Relaxed crystal structures

Tl2Te3 (C2/c), relaxed in HSE06:
{"group": "C2/c", "cell": {"a": 13.445, "b": 6.619, "c": 8.107, "beta": 106.33}, "sites": [["Tl", "8f", 0.1077, 0.1632, 0.449], ["Te", "4e", 0, 0.6416, 0.25], ["Te", "8f", 0.1806, 0.3515, 0.0709]]}

Ge2Te3 (R-3), relaxed in HSE06:
{"group": "R-3", "cell": {"a": 7.143, "c": 26.013}, "sites": [["Ge", "6c", 0, 0, 0.2866], ["Ge", "6c", 0, 0, 0.3809], ["Te", "18f", 0.3353, 0.0009, 0.0864]]}
